Relaxed surfaces of Fe3Ni (P4/mmm)

Miller indices refer to the conventional cell with roughly a = 2.9 Å, c = 5.7 Å. A slab's termination, or an adsorbate's site, needn't be the most stable one. Unless it was free, the lattice is the bulk crystal's, which may come from another functional.

A (110) slab (18 Fe and 6 Ni atoms, net moment 56.6 μB), relaxed in r2SCAN:
24
Lattice="4.0366 0 0 0 5.6927 0 0 0 24.2315" pbc="T T F"
Fe 2.018 1.431 7.037
Fe 2.018 4.262 7.037
Fe 0 0 7.051
Ni 0 2.846 7.217
Fe 2.018 0 9.046
Fe 0 1.405 9.082
Ni 2.018 2.846 9.091
Fe 0 4.287 9.082
Fe 0 0 11.105
Fe 2.018 1.42 11.113
Ni 0 2.846 11.082
Fe 2.018 4.273 11.113
Fe 2.018 0 13.126
Fe 0 1.42 13.119
Ni 2.018 2.846 13.149
Fe 0 4.273 13.119
Fe 2.018 1.405 15.15
Ni 0 2.846 15.14
Fe 2.018 4.287 15.15
Fe 0 0 15.185
Ni 2.018 2.846 17.015
Fe 2.018 0 17.181
Fe 0 1.431 17.194
Fe 0 4.262 17.194

A (102) slab (18 Fe and 6 Ni atoms, net moment 56.3 μB), relaxed in r2SCAN:
24
Lattice="2.8543 0 0 0 8.062 0 0 0 24.2222" pbc="T T F"
Fe 1.427 8.031 7.033
Fe 1.427 3.945 7.069
Fe 0 5.998 7.071
Ni 0 1.949 7.223
Fe 1.427 2.001 9.114
Fe 0 4.015 9.095
Fe 1.427 6.019 9.052
Ni 0 8.029 9.067
Fe 0 1.997 11.124
Fe 1.427 4.014 11.115
Ni 0 6.035 11.084
Fe 1.427 8.045 11.095
Fe 1.427 1.993 13.127
Ni 0 4.003 13.138
Fe 1.427 6.024 13.108
Fe 0 8.041 13.099
Fe 0 6.023 15.127
Fe 1.427 8.037 15.108
Ni 0 2.009 15.155
Fe 1.427 4.019 15.17
Ni 0 0.028 17
Fe 1.427 2.007 17.189
Fe 0 4.04 17.151
Fe 1.427 6.093 17.153

A (001) slab (9 Fe and 3 Ni atoms, net moment 28.3 μB), relaxed in r2SCAN with the first 4 atoms held:
12
Lattice="2.8543 0 0 0 2.8543 0 0 0 29.7916" pbc="T T F"
Fe 1.427 1.427 12.763
Fe 0 0 14.183
Fe 1.427 1.427 15.602
Ni 0 0 17.029
Fe 1.427 1.427 7.107
Fe 0 0 8.47
Fe 1.427 1.427 9.916
Ni 0 0 11.334
Fe 1.427 1.427 18.471
Fe 0 0 19.872
Fe 1.427 1.427 21.349
Ni 0 0 22.627

A (101) slab (30 Fe and 10 Ni atoms, net moment 94.5 μB), relaxed in r2SCAN:
40
Lattice="2.8543 0 0 0 12.7364 0 0 0 26.8977" pbc="T T F"
Fe 0 0.147 7.214
Fe 1.427 10.832 7.725
Fe 1.427 4.489 7.821
Ni 0 2.554 8.436
Ni 0 8.936 8.428
Fe 1.427 6.937 8.792
Fe 1.427 0.655 9.044
Fe 0 5.094 9.624
Fe 0 11.456 9.626
Fe 1.427 9.511 10.226
Fe 1.427 3.162 10.286
Ni 0 7.586 10.837
Ni 0 1.237 10.99
Fe 1.427 5.712 11.539
Fe 1.427 12.056 11.541
Fe 0 10.146 12.148
Fe 0 3.821 12.198
Fe 1.427 8.248 12.771
Fe 1.427 1.92 12.855
Ni 0 6.354 13.449
Ni 0 12.722 13.449
Fe 1.427 10.788 14.043
Fe 1.427 4.46 14.126
Fe 0 2.562 14.749
Fe 0 8.886 14.7
Fe 1.427 0.652 15.357
Fe 1.427 6.996 15.358
Ni 0 11.471 15.908
Ni 0 5.122 16.06
Fe 1.427 9.546 16.612
Fe 1.427 3.197 16.671
Fe 0 1.252 17.272
Fe 0 7.614 17.273
Fe 1.427 12.053 17.854
Fe 1.427 5.771 18.105
Ni 0 3.772 18.47
Ni 0 10.154 18.462
Fe 1.427 8.219 19.077
Fe 1.427 1.876 19.172
Fe 0 12.561 19.684

A (103) slab (42 Fe and 14 Ni atoms, net moment 131.9 μB), relaxed in r2SCAN:
56
Lattice="2.8543 0 0 0 20.5651 0 0 0 25.2016" pbc="T T F"
Ni 0 1.542 7.287
Fe 1.427 3.494 7.472
Fe 1.427 13.81 7.586
Fe 0 5.5 7.854
Fe 0 15.795 7.89
Fe 1.427 7.493 8.208
Fe 1.427 17.818 8.16
Ni 0 19.739 8.715
Ni 0 9.401 8.767
Fe 1.427 11.402 8.952
Fe 1.427 1.123 9.094
Fe 0 3.146 9.453
Fe 0 13.41 9.459
Fe 1.427 5.124 9.796
Fe 1.427 15.43 9.849
Ni 0 17.461 10.136
Ni 0 7.092 10.207
Fe 1.427 9.081 10.631
Fe 1.427 19.397 10.629
Fe 0 11.055 11.002
Fe 0 0.791 11.096
Fe 1.427 2.765 11.415
Fe 1.427 13 11.434
Ni 0 4.758 11.786
Ni 0 14.962 11.815
Fe 1.427 16.983 12.138
Fe 1.427 6.715 12.207
Fe 0 8.68 12.601
Fe 0 18.963 12.601
Fe 1.427 10.646 12.995
Fe 1.427 0.378 13.063
Ni 0 2.398 13.387
Ni 0 12.603 13.416
Fe 1.427 4.361 13.768
Fe 1.427 14.595 13.786
Fe 0 16.569 14.106
Fe 0 6.305 14.199
Fe 1.427 8.279 14.571
Fe 1.427 18.529 14.572
Ni 0 10.268 14.994
Ni 0 20.465 15.066
Fe 1.427 1.931 15.353
Fe 1.427 12.237 15.405
Fe 0 3.951 15.743
Fe 0 14.214 15.749
Fe 1.427 16.238 16.108
Fe 1.427 5.958 16.25
Ni 0 7.96 16.435
Ni 0 18.186 16.486
Fe 1.427 9.867 16.994
Fe 1.427 20.107 17.042
Fe 0 1.566 17.311
Fe 0 11.86 17.348
Fe 1.427 3.55 17.616
Fe 1.427 13.867 17.73
Ni 0 15.819 17.914
